Relaxed structures from a DFT study of gaseous ZrCpMe3; name: (cyclopentadienyl)trimethylzirconium

They can include metastable forms and fragments. An ion may have rearranged or come apart. Learned potentials proposed many of the starting structures.

The neutral form of ZrCpMe3 (8 C, 14 H and 1 Zr atoms, singlet), relaxed in ωB97X-D3(BJ):
23
pbc="F F F"
Zr 0.079 0.309 0.292
C -1.519 -1.151 -0.978
C -0.631 -2.019 -0.295
C 0.665 -1.85 -0.842
C 0.58 -0.869 -1.864
C -0.767 -0.438 -1.947
H -2.585 -1.042 -0.785
H -0.895 -2.685 0.527
H 1.567 -2.371 -0.524
H 1.408 -0.496 -2.467
H -1.151 0.325 -2.624
C 1.611 -0.311 1.789
H 2.621 -0.436 1.359
H 1.671 0.513 2.529
H 1.37 -1.234 2.345
C -1.741 0.893 1.442
H -1.407 1.639 2.192
H -2.222 0.066 1.994
H -2.519 1.378 0.826
C 0.857 2.178 -0.643
H 0.985 2.907 0.183
H 0.179 2.638 -1.384
H 1.843 2.055 -1.125

The cation of ZrCpMe3 (8 C, 14 H and 1 Zr atoms, charge +1, doublet), relaxed in ωB97X-D3(BJ):
23
pbc="F F F"
Zr 0.044 0.275 0.267
C -1.509 -1.173 -0.998
C -0.61 -2.029 -0.304
C 0.689 -1.817 -0.823
C 0.594 -0.825 -1.844
C -0.763 -0.439 -1.957
H -2.589 -1.117 -0.847
H -0.871 -2.726 0.494
H 1.596 -2.333 -0.51
H 1.419 -0.44 -2.444
H -1.158 0.304 -2.651
C 1.568 -0.336 1.688
H 2.583 -0.291 1.254
H 1.511 0.485 2.44
H 1.467 -1.296 2.218
C -1.905 1.098 1.702
H -1.501 1.812 2.428
H -2.096 0.064 2.023
H -2.404 1.481 0.8
C 0.847 2.065 -0.665
H 0.755 2.819 0.15
H 0.402 2.487 -1.578
H 1.93 1.932 -0.843

The anion of ZrCpMe3 (8 C, 14 H and 1 Zr atoms, charge -1, doublet), relaxed in ωB97X-D3(BJ):
23
pbc="F F F"
Zr 0.078 0.314 -0.013
C 0.457 -1.841 -1.224
C -0.719 -1.222 -1.75
C -1.708 -1.285 -0.721
C -1.155 -1.968 0.398
C 0.174 -2.309 0.089
H 1.415 -1.936 -1.738
H -0.857 -0.845 -2.764
H -2.717 -0.872 -0.776
H -1.656 -2.136 1.352
H 0.888 -2.786 0.761
C 2.282 0.16 0.677
H 2.954 0.303 -0.198
H 2.486 1.007 1.363
H 2.607 -0.765 1.189
C -1.458 1.128 1.517
H -0.948 1.889 2.141
H -1.947 0.411 2.203
H -2.267 1.665 0.975
C 0.468 2.479 -0.773
H 0.828 3.133 0.049
H -0.444 2.959 -1.185
H 1.238 2.518 -1.571
